Relaxed structures: Al0.1875Ga0.8125N/In0.375Ga0.625N on In0.125Ga0.875N(0001)

Each layer is strained to the substrate's lattice, and an alloy is one quasirandom cell.

A superlattice of the two layers (Al6Ga34In8N48), relaxed in r2SCAN:
96
Lattice="6.454 0 0 -3.227 5.5893 0 0 0 31.7461" pbc="T T T"
N 1.609 0.959 0.648
N 4.823 0.958 0.643
N 3.216 3.685 0.58
N -0.011 3.687 0.798
Al 3.217 1.863 1.228
Al -0.011 1.839 1.255
Ga -1.646 4.657 1.279
Ga 1.625 4.657 1.278
N -0.008 1.84 3.147
N 3.22 1.905 3.142
N -1.668 4.633 3.229
N 1.653 4.632 3.228
Ga 1.609 0.932 3.801
Ga 4.83 0.932 3.802
Ga -0.008 3.708 3.791
Al 3.22 3.711 3.818
N 3.224 3.713 5.715
N 1.613 0.929 5.754
N 4.835 0.928 5.755
N -0.004 3.716 5.752
Ga -0.003 1.856 6.381
Ga 3.224 1.86 6.381
Ga -1.62 4.649 6.371
Ga 1.613 4.649 6.371
N 0 1.856 8.337
N 3.227 1.857 8.334
N -1.614 4.656 8.334
N 1.614 4.656 8.334
Ga 1.614 0.93 8.974
Ga 4.841 0.93 8.973
Ga 0 3.72 8.964
Ga 3.227 3.721 8.957
N 1.617 0.971 10.944
N 4.844 0.971 10.943
N 0.004 3.684 10.923
N 3.23 3.683 10.904
Al 0.003 1.862 11.529
Al 3.231 1.868 11.515
Ga -1.616 4.651 11.525
Ga 1.623 4.652 11.525
N 0.005 1.867 13.431
N 3.235 1.917 13.408
N -1.649 4.633 13.476
N 1.662 4.634 13.476
Ga 1.642 0.933 14.043
Ga 4.826 0.933 14.051
Ga 0.007 3.743 14.077
Al 3.233 3.716 14.081
N 1.73 0.888 15.977
N 4.748 0.888 15.99
N 3.236 3.717 15.997
N 0.012 3.838 16.026
In 0.016 1.846 16.702
Ga 3.235 1.86 16.696
Ga -1.616 4.677 16.658
Ga 1.639 4.674 16.672
N -1.697 4.731 18.616
N 1.727 4.725 18.642
N 3.235 1.861 18.699
N 0.024 1.76 18.809
Ga 3.255 3.739 19.325
Ga 1.629 0.918 19.404
Ga 4.853 0.937 19.381
In 0.004 3.763 19.389
N 4.855 1.022 21.343
N 3.336 3.688 21.295
N 1.62 0.918 21.405
N -0.072 3.685 21.493
Ga 3.246 1.876 21.99
Ga -0.002 1.868 22.07
Ga -1.61 4.643 22.081
In 1.656 4.657 22.14
N 3.227 1.891 23.919
N -1.546 4.601 24.045
N -0.008 1.97 24.057
N 1.537 4.602 24.25
In 1.631 0.938 24.85
Ga -0.028 3.733 24.834
In 4.812 0.971 24.91
In 3.255 3.698 24.968
N -0.031 3.837 26.877
N 1.707 0.891 27.008
N 4.72 0.9 27.047
N 3.215 3.712 27.126
In -0.006 1.882 27.706
Ga -1.618 4.673 27.675
Ga 1.58 4.668 27.654
Ga 3.208 1.85 27.758
N -1.714 4.721 29.642
N 1.681 4.715 29.631
N 3.209 1.856 29.737
N -0.014 1.759 29.822
Ga 3.21 3.74 30.334
Ga 1.603 0.92 30.41
Ga 4.82 0.916 30.4
In -0.015 3.759 30.428

A superlattice of the two layers (Al4Ga36In8N48), relaxed in r2SCAN:
96
Lattice="6.454 0 0 -3.227 5.5893 0 0 0 31.7461" pbc="T T T"
N -0.014 1.84 0.558
N 3.219 1.905 0.552
N -1.677 4.63 0.59
N 1.645 4.629 0.752
Ga 1.607 0.925 1.192
Ga 4.826 0.941 1.232
Ga -0.027 3.706 1.214
Al 3.227 3.708 1.243
N 3.234 3.706 3.134
N 1.611 0.923 3.153
N 4.833 0.933 3.179
N -0.015 3.71 3.17
Ga -0.002 1.852 3.797
Ga 3.22 1.856 3.797
Ga -1.621 4.648 3.791
Ga 1.613 4.644 3.769
N 0.001 1.854 5.747
N 3.224 1.855 5.745
N -1.616 4.656 5.747
N 1.613 4.653 5.735
Ga 1.613 0.928 6.382
Ga 4.839 0.926 6.374
Ga 0.001 3.72 6.365
Ga 3.224 3.719 6.366
N 1.617 0.968 8.345
N 4.841 0.968 8.34
N 0.002 3.684 8.32
N 3.228 3.682 8.315
Al 0.001 1.86 8.915
Al 3.23 1.862 8.919
Ga -1.614 4.651 8.927
Ga 1.618 4.652 8.928
N 0.003 1.866 10.805
N 3.233 1.907 10.813
N -1.643 4.635 10.88
N 1.653 4.637 10.881
Ga 1.623 0.942 11.447
Ga 4.841 0.941 11.455
Ga 0.006 3.721 11.48
Al 3.232 3.715 11.462
N 1.63 0.942 13.394
N 4.838 0.941 13.405
N 0.008 3.727 13.443
N 3.233 3.716 13.357
Ga 0.011 1.843 14.029
Ga -1.629 4.672 14.014
Ga 1.644 4.669 14.026
Ga 3.23 1.87 14.053
N 0.018 1.753 15.964
N 3.23 1.864 16.028
N -1.701 4.727 15.953
N 1.723 4.718 15.979
Ga 3.252 3.738 16.65
Ga 1.608 0.927 16.68
Ga 4.864 0.944 16.654
In 0 3.728 16.663
N 4.867 1.038 18.616
N 3.334 3.693 18.605
N 1.61 0.931 18.683
N -0.073 3.683 18.77
Ga 3.248 1.878 19.27
Ga -0.001 1.875 19.372
Ga -1.607 4.65 19.36
In 1.648 4.671 19.415
N 3.237 1.885 21.198
N -0.004 1.974 21.35
N -1.537 4.603 21.323
N 1.542 4.606 21.526
In 1.638 0.938 22.127
Ga -0.021 3.738 22.118
In 4.818 0.969 22.202
In 3.26 3.697 22.239
N -0.02 3.84 24.152
N 1.716 0.891 24.276
N 4.73 0.899 24.335
N 3.223 3.713 24.398
Ga -1.608 4.675 24.941
Ga 1.588 4.665 24.939
In 0.008 1.886 24.977
Ga 3.212 1.851 25.028
N -1.701 4.723 26.899
N 1.687 4.708 26.92
N 3.21 1.852 27
N 0.006 1.756 27.087
Ga 4.828 0.929 27.647
Ga 3.235 3.732 27.589
Ga 1.614 0.911 27.686
In -0.022 3.748 27.705
N 4.828 1.027 29.606
N 3.326 3.671 29.56
N 1.616 0.914 29.68
N -0.095 3.676 29.809
Ga -0.014 1.838 30.335
Ga 3.232 1.871 30.302
Ga -1.643 4.647 30.363
In 1.653 4.661 30.378
